Relaxed surfaces of Nb6Mn6ZnGaSi4 (Pmm2)

Miller indices refer to the conventional cell with roughly a = 3.6 Å, b = 11.4 Å, c = 6.6 Å. A slab's termination, or an adsorbate's site, needn't be the most stable one. Unless it was free, the lattice is the bulk crystal's, which may come from another functional.

A (102) slab (5 Ga, 30 Mn, 30 Nb, 20 Si and 5 Zn atoms, net moment 79.8 μB), relaxed in r2SCAN with the first 30 atoms held:
90
Lattice="9.7308 0 0 0 11.4223 0 0 0 25.6986" pbc="T T F"
Mn 3.333 0 11.008
Zn 5.784 0 11.028
Ga 0.925 5.711 11.035
Mn 8.199 5.711 11.009
Si 9.334 1.905 12.239
Si 4.473 3.81 12.245
Si 4.473 7.613 12.245
Si 9.334 9.518 12.239
Nb 2.219 2.394 12.439
Nb 7.087 3.326 12.441
Nb 7.087 8.097 12.441
Nb 2.219 9.028 12.439
Mn 5.036 1.446 12.855
Mn 0.179 4.248 12.865
Mn 0.179 7.175 12.865
Mn 5.036 9.976 12.855
Nb 7.657 0 13.059
Nb 2.792 5.711 13.06
Mn 0.703 0 13.433
Mn 5.569 5.711 13.433
Zn 3.154 0 13.453
Ga 8.026 5.711 13.459
Si 6.704 1.905 14.664
Si 1.844 3.81 14.67
Si 1.844 7.613 14.67
Si 6.704 9.518 14.664
Nb 9.32 2.394 14.863
Nb 4.457 3.326 14.866
Nb 4.457 8.097 14.866
Nb 9.32 9.028 14.863
Si 4.878 1.928 7.383
Si 0.018 3.778 7.386
Si 0.018 7.645 7.386
Si 4.878 9.494 7.383
Nb 7.493 2.473 7.798
Nb 2.628 3.23 7.789
Nb 2.628 8.192 7.789
Nb 7.493 8.949 7.798
Mn 0.62 1.421 7.985
Mn 5.508 4.276 7.978
Mn 5.508 7.147 7.978
Mn 0.62 10.001 7.985
Nb 3.21 0 8.298
Ga 3.521 5.711 8.339
Nb 8.083 5.711 8.309
Zn 8.386 0 8.382
Mn 5.926 0 8.528
Mn 1.059 5.711 8.512
Si 2.237 1.895 9.889
Si 7.104 3.82 9.892
Si 7.104 7.602 9.892
Si 2.237 9.528 9.889
Nb 4.861 2.392 10.058
Nb 9.726 3.32 10.057
Nb 9.726 8.102 10.057
Nb 4.861 9.03 10.058
Mn 7.695 1.417 10.366
Mn 2.854 4.285 10.361
Mn 2.854 7.137 10.361
Mn 7.695 10.005 10.366
Nb 0.514 0 10.608
Nb 5.375 5.711 10.607
Mn 2.389 1.433 15.347
Mn 2.389 9.99 15.347
Nb 4.999 0 15.445
Mn 7.267 4.262 15.364
Mn 7.267 7.16 15.364
Nb 0.149 5.711 15.461
Zn 0.392 0 15.818
Ga 5.285 5.711 15.83
Mn 7.678 0 16.037
Mn 2.835 5.711 16.009
Si 4.069 1.983 17.235
Nb 6.701 2.317 17.199
Nb 1.863 3.427 17.212
Nb 1.863 7.996 17.212
Nb 6.701 9.106 17.199
Si 4.069 9.439 17.235
Si 8.947 3.739 17.251
Si 8.947 7.683 17.251
Nb 2.426 0 17.6
Nb 7.297 5.711 17.64
Mn 9.657 1.418 17.775
Mn 4.747 4.302 17.8
Mn 4.747 7.12 17.8
Mn 9.657 10.004 17.775
Mn 5.31 0 18.14
Mn 0.405 5.711 18.208
Zn 7.729 0 18.633
Ga 2.827 5.711 18.633

A (131) slab (5 Ga, 30 Mn, 30 Nb, 20 Si and 5 Zn atoms, net moment 79.9 μB), relaxed in r2SCAN with the first 30 atoms held:
90
Lattice="7.5035 0 0 -2.3879 14.8141 0 0 0 25.694" pbc="T T F"
Nb 6.689 4.168 10.83
Nb 3.048 7.271 10.832
Nb 5.496 11.575 10.83
Nb 1.857 14.67 10.828
Si 6.306 1.536 11.026
Si 0.508 6.476 11.027
Si 5.119 8.943 11.03
Si -0.68 13.878 11.028
Zn 2.555 3.004 12.239
Ga 1.369 10.409 12.242
Mn 4.142 4.867 12.255
Mn 2.96 12.283 12.271
Nb 5.95 6.987 12.639
Nb 4.753 14.389 12.632
Mn 2.437 0.635 12.838
Mn 0.229 2.512 12.835
Mn 1.255 8.024 12.831
Mn -0.964 9.919 12.835
Nb 4.984 2.166 13.255
Nb 1.343 5.269 13.257
Nb 3.791 9.572 13.255
Nb 0.152 12.668 13.252
Si 6.306 4.473 13.451
Si 3.413 6.941 13.455
Si 5.119 11.876 13.452
Si 2.213 14.348 13.45
Zn 0.85 1.002 14.663
Mn 2.437 2.864 14.679
Ga -0.336 8.406 14.667
Mn 1.255 10.281 14.695
Zn 5.889 6.933 7.049
Ga 4.747 14.369 7.077
Mn 1.199 1.396 7.514
Mn -0.043 8.775 7.526
Mn 5.729 4.544 7.914
Mn 3.563 6.386 7.928
Mn 4.565 11.991 7.897
Mn 2.421 13.812 7.882
Nb 3.034 3.551 8.084
Nb 1.831 10.972 8.066
Si 2.266 8.441 8.444
Si 3.475 1.01 8.462
Nb 6.005 1.765 8.479
Si 0.451 3.581 8.45
Nb 0.814 6.215 8.496
Nb 4.804 9.218 8.499
Si -0.733 10.999 8.457
Nb -0.394 13.612 8.483
Mn 5.923 6.96 9.644
Mn 4.739 14.368 9.701
Zn 4.342 5.099 9.873
Ga 3.147 12.502 9.87
Nb 1.359 1.593 10.24
Nb 0.162 9.005 10.244
Mn 4.142 2.655 10.345
Mn 1.952 4.52 10.333
Mn 2.96 10.05 10.335
Mn 0.763 11.921 10.348
Nb 4.274 5.021 15.089
Nb 3.077 12.42 15.085
Mn 6.027 0.469 15.329
Mn -0.507 6.013 15.332
Mn 4.837 7.862 15.334
Mn -1.695 13.442 15.33
Nb 3.272 0.159 15.632
Nb -0.367 3.26 15.64
Nb 2.084 7.56 15.644
Nb -1.563 10.663 15.635
Si 4.592 2.481 15.805
Si 1.712 4.93 15.805
Si 3.404 9.877 15.803
Si 0.518 12.34 15.803
Mn 0.759 0.897 17.162
Mn -0.426 8.305 17.189
Zn 4.28 13.838 17.312
Nb 2.524 2.964 17.394
Ga 5.484 6.43 17.355
Nb 1.324 10.365 17.389
Mn 5.282 3.987 17.72
Mn 3.11 5.842 17.716
Mn 4.091 11.42 17.707
Mn 1.916 13.273 17.705
Nb 5.366 1.306 17.898
Nb 0.441 5.498 17.908
Nb 4.17 8.719 17.905
Nb -0.756 12.918 17.897
Si 2.906 0.448 18.306
Si -0.027 2.944 18.314
Si 1.722 7.838 18.316
Si -1.227 10.354 18.309

A (010) slab (1 Ga, 6 Mn, 6 Nb, 4 Si and 1 Zn atoms, net moment 16.2 μB), relaxed in r2SCAN with the first 7 atoms held:
18
Lattice="3.577 0 0 0 6.5961 0 0 0 24.7564" pbc="T T F"
Nb 1.789 1.919 10.716
Si 0 0.003 11.2
Mn 0 4.144 11.638
Mn 0 1.62 13.101
Ga 1.789 3.304 13.101
Nb 1.789 6.059 13.101
Mn 0 4.144 14.565
Zn 1.789 6.544 7.118
Mn 0 4.79 7.439
Nb 1.789 2.75 7.606
Mn 0 0.826 8.711
Si 0 3.27 9.379
Nb 1.789 5.231 9.745
Si 0 6.592 14.984
Nb 1.789 1.907 15.511
Nb 1.789 5.193 16.325
Si 0 3.304 16.92
Mn 0 0.742 17.416

A (001) slab (2 Ga, 12 Mn, 12 Nb, 8 Si and 2 Zn atoms, net moment 32.8 μB), relaxed in r2SCAN with the first 14 atoms held:
36
Lattice="3.577 0 0 0 11.4223 0 0 0 27.1276" pbc="T T F"
Si 0 1.905 11.221
Ga 1.789 5.711 11.232
Si 0 9.518 11.221
Mn 0 4.248 12.072
Mn 0 7.175 12.072
Mn 0 0 12.845
Nb 1.789 2.394 13.142
Nb 1.789 9.028 13.142
Nb 1.789 5.711 13.986
Zn 1.789 0 14.52
Si 0 3.81 14.527
Si 0 7.613 14.527
Mn 0 1.446 15.356
Mn 0 9.976 15.356
Zn 1.789 0 7.644
Nb 1.789 5.711 7.638
Si 0 3.807 7.917
Si 0 7.615 7.917
Mn 0 1.439 8.748
Mn 0 9.984 8.748
Mn 0 5.711 9.564
Nb 1.789 3.32 9.863
Nb 1.789 8.102 9.863
Nb 1.789 0 10.633
Mn 0 5.711 16.263
Nb 1.789 3.338 16.469
Nb 1.789 8.084 16.469
Nb 1.789 0 17.213
Si 0 1.844 17.752
Si 0 9.578 17.752
Ga 1.789 5.711 18.089
Mn 0 4.078 18.812
Mn 0 7.344 18.812
Mn 0 0 19.474
Nb 1.789 2.055 19.611
Nb 1.789 9.367 19.611

A (121) slab (4 Ga, 24 Mn, 24 Nb, 16 Si and 4 Zn atoms, net moment 64.6 μB), relaxed in r2SCAN with the first 27 atoms held:
72
Lattice="7.5035 0 0 3.4104 13.0392 0 0 0 25.928" pbc="T T F"
Si 6.306 10.613 10.956
Nb 4.245 8.926 11.074
Mn 3.129 6.147 11.175
Si 9.212 8.185 11.418
Mn 0.732 1.075 11.544
Nb 2.54 3.23 11.527
Mn 5.348 4.285 11.524
Nb 7.884 5.885 11.652
Zn 10.059 12.282 11.875
Si 7.507 3.336 12.338
Nb 5.436 1.657 12.454
Mn 7.733 11.909 12.552
Si 2.895 0.911 12.793
Mn 5.348 6.849 12.935
Nb 7.141 8.985 12.899
Mn 9.941 10.064 12.904
Nb 4.984 11.646 13.029
Ga 3.757 5.002 13.256
Si 4.601 9.097 13.71
Nb 2.54 7.41 13.828
Mn 1.424 4.631 13.93
Si 7.507 6.668 14.172
Nb 0.835 1.714 14.282
Mn 3.643 2.768 14.278
Mn 9.941 12.598 14.299
Nb 6.178 4.368 14.406
Zn 8.353 10.765 14.629
Ga 7.163 7.925 7.44
Mn 5.719 12.832 7.391
Mn 8.744 9.8 7.536
Nb 10.54 11.896 7.719
Si 7.999 12.093 8.15
Mn 4.842 7.513 8.333
Nb 6.038 10.326 8.424
Si 3.507 9.563 8.556
Mn 6.968 5.759 8.695
Mn 2.432 2.598 8.834
Zn 0.755 0.89 8.977
Nb 2.015 7.433 8.98
Nb 4.229 4.781 9.052
Si 1.66 4.881 9.448
Mn 5.976 0.345 9.743
Nb 7.149 3.182 9.825
Si 4.646 2.402 9.959
Mn 7.122 8.388 10.039
Mn 4.131 11.596 10.05
Nb 8.861 10.5 10.195
Nb 3.24 0.105 10.253
Ga 5.517 6.594 10.544
Si 5.807 1.801 15.012
Nb 3.729 0.129 15.147
Mn 6.028 10.321 15.406
Si 4.603 12.411 15.479
Nb 5.444 7.455 15.649
Mn 3.695 5.307 15.738
Mn 8.243 8.549 15.709
Nb 3.26 10.106 15.712
Ga 2.063 3.528 16.177
Nb 8.271 5.899 16.439
Si 2.897 7.474 16.499
Mn 7.211 3.035 16.728
Nb 6.621 0.181 16.91
Nb 4.532 2.728 16.972
Si 5.816 5.09 16.984
Mn 1.884 1.209 17.075
Mn 8.261 11.057 17.13
Zn 6.653 9.048 17.613
Nb 5.471 11.56 17.709
Si 4.087 0.287 17.829
Mn 4.269 8.952 17.966
Nb 9.159 8.848 18.243
Si 2.97 11.039 18.29
